Relaxed crystal structures

URuGa (P-62m), relaxed in r2SCAN:
{"group": "P-62m", "cell": {"a": 6.858, "c": 4.047}, "sites": [["U", "3f", 0.4249, 0, 0], ["Ru", "1a", 0, 0, 0], ["Ru", "2d", "1/3", "2/3", 0.5], ["Ga", "3g", 0.7648, 0, 0.5]]}

URuGa (P-62m), relaxed in PBEsol:
{"group": "P-62m", "cell": {"a": 6.687, "c": 4.061}, "sites": [["U", "3f", 0.424, 0, 0], ["Ru", "1a", 0, 0, 0], ["Ru", "2d", "1/3", "2/3", 0.5], ["Ga", "3g", 0.7635, 0, 0.5]]}

V2Mn3Ga (Cmmm), relaxed in r2SCAN:
{"group": "Cmmm", "cell": {"a": 4.22, "b": 12.662, "c": 3.073}, "sites": [["V", "4i", 0, 0.3371, 0], ["Mn", "2c", 0.5, 0, 0.5], ["Mn", "4j", 0, 0.1691, 0.5], ["Ga", "2a", 0, 0, 0]]}

NpRu6Ga5 (Cmmm), relaxed in r2SCAN:
{"group": "Cmmm", "cell": {"a": 4.33, "b": 12.9, "c": 6.159}, "sites": [["Np", "2a", 0, 0, 0], ["Ru", "4l", 0, 0.5, 0.2627], ["Ru", "8n", 0, 0.1692, 0.2536], ["Ga", "2d", 0, 0, 0.5], ["Ga", "4i", 0, 0.3307, 0], ["Ga", "4j", 0, 0.3331, 0.5]]}

Mn4GaAl (P-1), relaxed in r2SCAN:
{"group": "P-1", "cell": {"a": 4.478, "b": 4.829, "c": 4.834, "alpha": 95.97, "beta": 105.21, "gamma": 117.47}, "sites": [["Mn", "2i", 0.1708, 0.8394, 0.5019], ["Mn", "2i", 0.3268, 0.6617, 0.9913], ["Ga", "1a", 0, 0, 0], ["Al", "1h", 0.5, 0.5, 0.5]]}

Mn4GaAl (C2/m), no spin, relaxed in r2SCAN:
{"group": "C2/m", "cell": {"a": 8.541, "b": 3.925, "c": 5.166, "beta": 127.21}, "sites": [["Mn", "4i", 0.333, 0, 0.6316], ["Mn", "4i", 0.3336, 0, 0.1319], ["Ga", "2a", 0, 0, 0], ["Al", "2c", 0, 0, 0.5]]}

PuNiGa (P-62m), relaxed in r2SCAN:
{"group": "P-62m", "cell": {"a": 6.795, "c": 3.95}, "sites": [["Pu", "3f", 0.4295, 0, 0], ["Ni", "1a", 0, 0, 0], ["Ni", "2d", "1/3", "2/3", 0.5], ["Ga", "3g", 0.7673, 0, 0.5]]}

UFeGa (P-62m), relaxed in r2SCAN:
{"group": "P-62m", "cell": {"a": 6.574, "c": 4.136}, "sites": [["U", "3f", 0.4301, 0, 0], ["Fe", "1a", 0, 0, 0], ["Fe", "2d", "1/3", "2/3", 0.5], ["Ga", "3g", 0.7661, 0, 0.5]]}
